Relaxed structures from a DFT study of interstitial O at the P core of the Lomer edge dislocation in GaP (F-43m)

They can include metastable forms and reference structures, such as a clean host or a free molecule. Learned potentials proposed many of the starting structures, and made any amorphous part.

The defect in the perfect supercell (Ga288OP288, charge -1, net moment 1 μB), relaxed in r2SCAN:
577
Lattice="20.0321 -18.8864 0 20.0321 18.8864 0 0 0 15.4207" pbc="T T T"
P 20.03 -16.527 0
Ga 22.256 -15.739 0
P 15.578 -13.379 0
P 22.256 -13.379 0
Ga 17.803 -12.593 0
Ga 24.484 -12.59 0
P 11.128 -10.228 0
P 17.803 -10.232 0
P 24.482 -10.23 0.001
Ga 13.354 -9.443 0
Ga 20.029 -9.445 0.001
Ga 26.71 -9.44 0.001
P 13.355 -7.082 0
P 20.022 -7.084 0.001
P 26.704 -7.08 0.002
Ga 8.905 -6.295 0
Ga 15.581 -6.296 0
Ga 22.246 -6.296 0.001
Ga 28.937 -6.295 0.002
P 8.904 -3.935 0
P 15.578 -3.937 0
P 22.255 -3.935 0.001
P 28.93 -3.932 0.001
P 35.613 -3.936 0
Ga 17.803 -3.151 0
Ga 31.161 -3.152 0.001
Ga 4.455 -3.148 0
Ga 11.13 -3.148 0
Ga 24.485 -3.148 0.001
P 4.453 -0.787 0
P 11.13 -0.789 0
P 17.807 -0.791 0
P 24.481 -0.785 0.001
P 31.155 -0.785 0.001
P 37.837 -0.788 0
Ga 6.678 0.001 0
Ga 13.358 -0.005 0
Ga 20.033 -0.001 0
Ga 26.71 -0.001 0.001
Ga 33.382 -0.004 0
P 6.678 2.36 0
P 13.359 2.352 0
P 20.033 2.36 0
P 26.707 2.364 0
P 33.383 2.361 0
Ga 8.904 3.148 0
Ga 15.582 3.149 -0.001
Ga 22.259 3.148 0
Ga 35.609 3.145 0
Ga 28.931 3.158 0
P 8.904 5.507 0
P 15.581 5.509 -0.001
P 22.259 5.509 0
P 28.932 5.518 0
Ga 11.131 6.295 0
Ga 17.805 6.297 -0.001
Ga 24.483 6.3 0
Ga 31.16 6.297 0
P 11.13 8.653 0
P 17.805 8.657 -0.001
P 24.484 8.66 0
Ga 20.029 9.444 -0.001
Ga 26.71 9.445 0
Ga 13.354 9.451 -0.001
P 13.346 11.808 0
P 20.029 11.804 -0.001
P 26.713 11.805 0
Ga 15.571 12.587 -0.001
Ga 22.255 12.591 -0.001
P 22.265 14.951 -0.001
Ga 17.804 15.736 0
Ga 20.029 18.884 0
Ga 18.916 -15.741 1.928
P 18.917 -13.379 1.927
P 25.596 -13.379 1.928
Ga 14.466 -12.591 1.928
Ga 21.142 -12.593 1.928
P 14.466 -10.229 1.928
P 21.141 -10.232 1.928
P 27.821 -10.231 1.928
Ga 10.016 -9.442 1.928
Ga 16.692 -9.444 1.928
Ga 23.369 -9.445 1.929
P 10.017 -7.081 1.928
P 16.692 -7.083 1.929
P 23.358 -7.084 1.925
P 30.05 -7.084 1.912
Ga 12.243 -6.295 1.928
Ga 18.918 -6.297 1.931
Ga 25.583 -6.297 1.925
P 5.567 -3.934 1.928
P 12.242 -3.935 1.928
P 18.915 -3.937 1.927
P 25.592 -3.934 1.928
P 32.273 -3.938 1.913
Ga 27.826 -3.151 1.937
Ga 34.498 -3.151 1.929
Ga 7.791 -3.148 1.927
Ga 14.468 -3.15 1.929
Ga 21.14 -3.149 1.926
P 1.113 -0.787 1.927
P 7.791 -0.788 1.927
P 14.469 -0.791 1.928
P 21.144 -0.787 1.928
P 27.82 -0.784 1.928
P 34.497 -0.787 1.928
Ga 3.338 0 1.927
Ga 10.017 -0.001 1.927
Ga 16.695 -0.003 1.926
Ga 23.372 0 1.929
Ga 30.044 0.012 1.926
Ga 36.721 -0.003 1.929
P 3.338 2.36 1.927
P 10.017 2.358 1.927
P 16.696 2.356 1.925
P 23.37 2.362 1.928
P 30.043 2.372 1.925
P 36.723 2.36 1.928
Ga 5.564 3.148 1.928
Ga 12.245 3.142 1.925
Ga 18.921 3.147 1.927
Ga 32.272 3.148 1.928
Ga 25.596 3.153 1.926
P 12.246 5.497 1.923
P 18.921 5.507 1.926
P 25.595 5.514 1.926
P 32.272 5.511 1.927
Ga 7.791 6.297 1.929
Ga 14.467 6.302 1.927
Ga 21.145 6.296 1.926
Ga 27.822 6.298 1.93
P 14.462 8.661 1.931
P 21.146 8.656 1.926
P 27.822 8.659 1.928
Ga 10.017 9.443 1.929
Ga 16.686 9.448 1.925
Ga 23.37 9.445 1.927
P 16.685 11.806 1.931
P 23.375 11.805 1.924
Ga 18.91 12.589 1.927
Ga 25.599 12.592 1.926
P 18.928 14.95 1.922
Ga 21.149 15.738 1.925
Ga 32.285 -6.305 1.963
P 26.683 -7.083 3.848
Ga 28.909 -6.308 3.817
P 35.633 -3.939 3.843
Ga 31.163 -3.121 3.819
P 31.15 -0.763 3.85
P 15.585 5.498 3.848
Ga 11.134 6.285 3.848
P 11.139 8.634 3.843
P 20.042 11.803 3.847
Ga 17.814 15.735 3.848
P 20.031 -16.526 3.855
Ga 22.256 -15.74 3.855
P 15.579 -13.376 3.855
P 22.255 -13.379 3.855
Ga 17.805 -12.591 3.855
Ga 24.481 -12.591 3.856
P 11.128 -10.229 3.855
P 17.805 -10.23 3.856
P 24.48 -10.232 3.855
Ga 13.354 -9.443 3.856
Ga 20.033 -9.444 3.857
Ga 26.709 -9.443 3.858
P 13.354 -7.082 3.856
P 20.033 -7.083 3.858
Ga 8.903 -6.295 3.855
Ga 15.58 -6.296 3.857
Ga 22.264 -6.297 3.861
P 8.904 -3.935 3.855
P 15.58 -3.936 3.856
P 22.247 -3.936 3.852
P 28.935 -3.936 3.862
Ga 24.473 -3.151 3.853
Ga 4.451 -3.148 3.855
Ga 11.129 -3.148 3.855
Ga 17.806 -3.149 3.856
P 4.452 -0.787 3.855
P 11.129 -0.789 3.855
P 17.807 -0.789 3.855
P 24.483 -0.787 3.854
P 37.839 -0.787 3.856
Ga 6.677 -0.001 3.854
Ga 13.356 -0.002 3.855
Ga 20.034 -0.001 3.856
Ga 26.71 0.012 3.853
Ga 33.384 -0.001 3.858
P 6.677 2.358 3.855
P 13.356 2.357 3.855
P 20.033 2.36 3.855
P 26.706 2.372 3.852
P 33.385 2.364 3.856
Ga 8.903 3.147 3.854
Ga 15.583 3.142 3.851
Ga 22.259 3.148 3.856
Ga 28.938 3.145 3.861
Ga 35.609 3.148 3.855
P 8.903 5.504 3.856
P 22.258 5.509 3.855
P 28.935 5.51 3.856
Ga 17.806 6.296 3.852
Ga 24.483 6.297 3.855
Ga 31.16 6.295 3.856
P 17.806 8.655 3.852
P 24.483 8.658 3.855
Ga 20.03 9.443 3.852
Ga 26.709 9.445 3.855
Ga 13.349 9.489 3.858
P 13.306 11.834 3.928
P 26.71 11.805 3.855
Ga 15.532 12.58 3.859
Ga 22.262 12.592 3.851
P 22.26 14.952 3.855
Ga 20.029 18.885 3.854
P 29.986 -7.169 5.684
P 32.33 -3.853 5.689
Ga 18.921 -15.734 5.783
P 18.92 -13.374 5.783
P 25.587 -13.389 5.783
Ga 14.466 -12.591 5.783
Ga 21.146 -12.589 5.784
P 27.801 -10.253 5.787
P 14.467 -10.229 5.783
P 21.146 -10.229 5.784
Ga 10.016 -9.443 5.783
Ga 16.693 -9.444 5.783
Ga 23.375 -9.44 5.787
P 10.016 -7.082 5.783
P 16.694 -7.083 5.784
P 23.382 -7.081 5.787
Ga 12.242 -6.295 5.783
Ga 18.921 -6.297 5.784
Ga 25.628 -6.307 5.819
P 5.565 -3.934 5.782
P 12.242 -3.935 5.783
P 18.918 -3.936 5.783
P 25.575 -3.939 5.772
Ga 7.79 -3.148 5.782
Ga 14.468 -3.149 5.783
Ga 21.145 -3.15 5.784
Ga 27.785 -3.119 5.769
Ga 34.532 -3.117 5.758
P 1.112 -0.788 5.782
P 7.79 -0.788 5.782
P 14.469 -0.789 5.783
P 21.146 -0.788 5.783
P 27.82 -0.763 5.772
P 34.51 -0.762 5.787
Ga 3.335 -0.003 5.782
Ga 10.016 -0.001 5.782
Ga 16.695 -0.001 5.783
Ga 23.375 -0.002 5.783
Ga 30.071 -0.02 5.822
Ga 36.728 0.012 5.784
P 3.335 2.356 5.782
P 10.016 2.358 5.782
P 16.695 2.358 5.782
P 23.372 2.361 5.783
P 30.049 2.354 5.785
P 36.73 2.372 5.783
Ga 5.559 3.142 5.783
Ga 12.242 3.147 5.783
Ga 18.92 3.148 5.782
Ga 25.598 3.15 5.784
Ga 32.271 3.145 5.787
P 12.242 5.503 5.783
P 18.919 5.508 5.782
P 25.596 5.512 5.783
P 32.273 5.509 5.783
Ga 7.779 6.285 5.784
Ga 14.471 6.285 5.772
Ga 21.144 6.297 5.782
Ga 27.823 6.296 5.784
P 14.473 8.634 5.764
P 21.144 8.657 5.782
P 27.822 8.658 5.783
Ga 9.998 9.398 5.758
Ga 16.689 9.445 5.78
Ga 23.369 9.445 5.782
P 16.715 11.804 5.763
P 23.372 11.805 5.781
Ga 18.928 12.59 5.772
Ga 25.596 12.592 5.782
P 18.921 14.952 5.782
Ga 21.142 15.738 5.783
Ga 32.12 -6.189 6.048
P 20.032 -16.525 7.71
Ga 22.256 -15.739 7.71
P 15.579 -13.377 7.71
P 22.257 -13.378 7.711
Ga 17.805 -12.591 7.71
Ga 24.484 -12.587 7.711
P 11.128 -10.229 7.71
P 17.806 -10.23 7.711
P 24.489 -10.228 7.711
Ga 13.354 -9.443 7.71
Ga 20.034 -9.443 7.711
Ga 26.713 -9.4 7.711
P 13.355 -7.082 7.71
P 20.034 -7.083 7.711
P 26.802 -7.056 7.713
Ga 8.903 -6.295 7.71
Ga 15.581 -6.296 7.711
Ga 22.266 -6.299 7.711
Ga 29.233 -6.19 7.711
O 31.166 -5.523 7.716
P 8.903 -3.935 7.71
P 15.58 -3.936 7.71
P 22.256 -3.936 7.711
P 28.825 -3.856 7.71
P 35.607 -3.936 7.71
Ga 31.16 -3.444 7.711
Ga 24.487 -3.151 7.711
Ga 4.451 -3.148 7.71
Ga 11.129 -3.148 7.71
Ga 17.806 -3.149 7.71
P 31.163 -0.883 7.712
P 4.451 -0.788 7.71
P 11.129 -0.788 7.71
P 17.808 -0.789 7.71
P 24.485 -0.787 7.711
P 37.839 -0.785 7.71
Ga -0.003 -0.001 7.71
Ga 6.676 -0.001 7.71
Ga 13.355 -0.001 7.71
Ga 20.034 -0.001 7.71
Ga 26.714 -0.001 7.711
Ga 33.342 -0.016 7.71
P 6.676 2.357 7.71
P 13.356 2.357 7.71
P 20.033 2.36 7.71
P 26.71 2.364 7.711
P 33.385 2.356 7.71
Ga 8.903 3.147 7.71
Ga 15.582 3.147 7.71
Ga 22.259 3.147 7.71
Ga 28.941 3.144 7.711
Ga 35.607 3.146 7.71
P 8.902 5.503 7.71
P 15.58 5.504 7.71
P 22.258 5.509 7.71
P 28.935 5.509 7.71
Ga 11.128 6.304 7.71
Ga 17.803 6.297 7.71
Ga 24.483 6.298 7.71
Ga 31.161 6.295 7.71
P 11.127 8.659 7.71
P 17.805 8.656 7.709
P 24.483 8.659 7.71
Ga 13.382 9.396 7.709
Ga 20.029 9.446 7.709
Ga 26.709 9.444 7.71
P 13.481 11.714 7.709
P 20.034 11.806 7.709
P 26.71 11.805 7.71
Ga 15.634 12.579 7.709
Ga 22.257 12.591 7.71
P 22.259 14.952 7.71
Ga 17.795 15.736 7.709
Ga 32.111 -6.183 9.357
Ga 18.921 -15.734 9.638
P 18.92 -13.374 9.638
P 25.587 -13.389 9.639
Ga 14.466 -12.591 9.637
Ga 21.146 -12.589 9.638
P 27.801 -10.255 9.636
P 14.467 -10.229 9.638
P 21.146 -10.229 9.638
Ga 10.016 -9.443 9.637
Ga 16.694 -9.444 9.638
Ga 23.374 -9.44 9.635
P 10.016 -7.082 9.637
P 16.694 -7.083 9.638
P 23.381 -7.082 9.636
Ga 12.242 -6.295 9.638
Ga 18.921 -6.297 9.637
Ga 25.627 -6.308 9.603
P 5.565 -3.934 9.637
P 12.242 -3.935 9.637
P 18.918 -3.936 9.638
Ga 7.79 -3.148 9.638
Ga 14.468 -3.149 9.638
Ga 21.145 -3.15 9.637
P 1.112 -0.788 9.638
P 7.79 -0.788 9.638
P 14.469 -0.789 9.638
P 21.146 -0.788 9.638
P 27.821 -0.763 9.65
P 34.511 -0.761 9.634
Ga 3.336 -0.002 9.638
Ga 10.016 -0.001 9.638
Ga 16.695 -0.001 9.638
Ga 23.375 -0.002 9.638
Ga 30.071 -0.018 9.6
Ga 36.728 0.013 9.636
P 3.335 2.357 9.638
P 10.016 2.358 9.638
P 16.695 2.358 9.638
P 23.372 2.361 9.638
P 30.049 2.354 9.637
P 36.73 2.372 9.638
Ga 5.56 3.142 9.638
Ga 12.242 3.147 9.637
Ga 18.92 3.148 9.638
Ga 25.598 3.15 9.637
Ga 32.271 3.145 9.634
P 12.242 5.503 9.638
P 18.919 5.508 9.637
P 25.596 5.512 9.637
P 32.273 5.509 9.638
Ga 7.779 6.284 9.637
Ga 14.471 6.285 9.647
Ga 21.144 6.297 9.637
Ga 27.823 6.296 9.637
P 21.144 8.657 9.637
P 27.822 8.658 9.637
Ga 16.689 9.445 9.638
Ga 23.369 9.445 9.637
P 23.372 11.805 9.638
Ga 18.929 12.591 9.647
Ga 25.596 12.592 9.637
P 18.922 14.952 9.637
Ga 21.143 15.738 9.637
P 29.984 -7.173 9.744
P 25.575 -3.94 9.65
P 32.332 -3.849 9.737
Ga 27.785 -3.12 9.653
Ga 34.535 -3.116 9.661
P 14.473 8.634 9.655
Ga 9.997 9.395 9.663
P 16.715 11.804 9.655
P 13.307 11.834 11.497
P 20.031 -16.526 11.566
Ga 22.256 -15.74 11.566
P 15.579 -13.376 11.566
P 22.255 -13.379 11.566
Ga 17.805 -12.591 11.566
Ga 24.482 -12.591 11.566
P 11.128 -10.229 11.565
P 17.805 -10.23 11.566
P 24.479 -10.232 11.567
Ga 13.354 -9.443 11.565
Ga 20.032 -9.444 11.565
Ga 26.709 -9.443 11.564
P 13.354 -7.082 11.565
P 20.033 -7.084 11.565
P 26.681 -7.083 11.576
Ga 8.903 -6.295 11.565
Ga 15.58 -6.296 11.565
Ga 22.263 -6.298 11.561
Ga 28.907 -6.308 11.607
P 8.904 -3.935 11.565
P 15.58 -3.936 11.565
P 22.247 -3.936 11.57
P 28.935 -3.936 11.56
P 35.634 -3.938 11.577
Ga 24.473 -3.152 11.569
Ga 4.452 -3.147 11.565
Ga 11.129 -3.148 11.565
Ga 17.806 -3.149 11.565
Ga 31.163 -3.119 11.604
P 4.452 -0.787 11.566
P 11.129 -0.788 11.565
P 17.807 -0.789 11.566
P 24.483 -0.787 11.568
P 31.15 -0.762 11.573
P 37.839 -0.786 11.565
Ga -0.003 -0.001 11.566
Ga 6.677 -0.001 11.566
Ga 13.356 -0.002 11.565
Ga 20.034 -0.001 11.565
Ga 26.71 0.012 11.569
Ga 33.384 -0.001 11.563
P 6.677 2.358 11.566
P 13.356 2.357 11.565
P 20.033 2.36 11.565
P 26.706 2.372 11.57
P 33.385 2.364 11.565
Ga 8.903 3.147 11.566
Ga 15.583 3.142 11.568
Ga 22.259 3.148 11.565
Ga 28.938 3.146 11.56
Ga 35.61 3.148 11.565
P 8.903 5.503 11.566
P 15.585 5.498 11.572
P 22.258 5.509 11.565
P 28.935 5.51 11.564
Ga 11.134 6.284 11.573
Ga 17.806 6.296 11.567
Ga 24.483 6.297 11.565
Ga 31.16 6.296 11.564
P 11.139 8.633 11.579
P 17.807 8.655 11.567
P 24.483 8.658 11.565
Ga 20.031 9.443 11.566
Ga 26.709 9.445 11.564
Ga 13.347 9.487 11.558
P 20.042 11.804 11.572
P 26.71 11.806 11.565
Ga 15.534 12.582 11.557
Ga 22.262 12.592 11.568
P 22.26 14.953 11.565
Ga 17.816 15.736 11.572
Ga 18.916 -15.741 13.493
P 18.917 -13.379 13.494
P 25.596 -13.379 13.493
Ga 14.466 -12.591 13.493
Ga 21.142 -12.592 13.494
P 14.466 -10.229 13.493
P 21.141 -10.232 13.494
P 27.821 -10.231 13.494
Ga 10.016 -9.442 13.492
Ga 16.692 -9.444 13.493
Ga 23.369 -9.444 13.493
P 10.017 -7.081 13.492
P 16.691 -7.083 13.492
P 23.357 -7.084 13.498
P 30.049 -7.084 13.512
Ga 12.243 -6.295 13.493
Ga 18.918 -6.297 13.491
Ga 25.582 -6.297 13.499
Ga 32.283 -6.303 13.459
P 5.567 -3.934 13.492
P 12.242 -3.935 13.492
P 18.915 -3.937 13.494
P 25.592 -3.934 13.495
P 32.273 -3.937 13.51
Ga 27.826 -3.151 13.485
Ga 34.498 -3.15 13.491
Ga 7.792 -3.147 13.493
Ga 14.468 -3.15 13.492
Ga 21.14 -3.149 13.496
P 1.114 -0.787 13.493
P 7.791 -0.788 13.493
P 14.469 -0.79 13.492
P 21.144 -0.787 13.494
P 27.82 -0.784 13.494
P 34.497 -0.787 13.493
Ga 3.338 0 13.493
Ga 10.017 -0.001 13.493
Ga 16.695 -0.003 13.494
Ga 23.372 0 13.492
Ga 30.044 0.012 13.496
Ga 36.722 -0.003 13.492
P 3.338 2.36 13.494
P 10.017 2.358 13.494
P 16.696 2.356 13.495
P 23.37 2.362 13.493
P 30.043 2.373 13.497
P 36.723 2.36 13.493
Ga 5.564 3.148 13.493
Ga 12.245 3.141 13.495
Ga 18.921 3.147 13.493
Ga 32.272 3.148 13.492
Ga 25.596 3.153 13.495
P 12.246 5.497 13.498
P 18.921 5.507 13.493
P 25.595 5.514 13.494
P 32.272 5.511 13.493
Ga 7.791 6.296 13.492
Ga 14.467 6.302 13.491
Ga 21.146 6.296 13.493
Ga 27.822 6.298 13.491
P 14.462 8.662 13.488
P 21.146 8.656 13.493
P 27.822 8.66 13.492
Ga 10.017 9.443 13.492
Ga 16.686 9.448 13.492
Ga 23.37 9.445 13.492
P 16.684 11.806 13.487
P 23.375 11.805 13.495
Ga 18.91 12.589 13.491
Ga 25.599 12.592 13.494
P 18.928 14.951 13.498
Ga 21.149 15.738 13.495
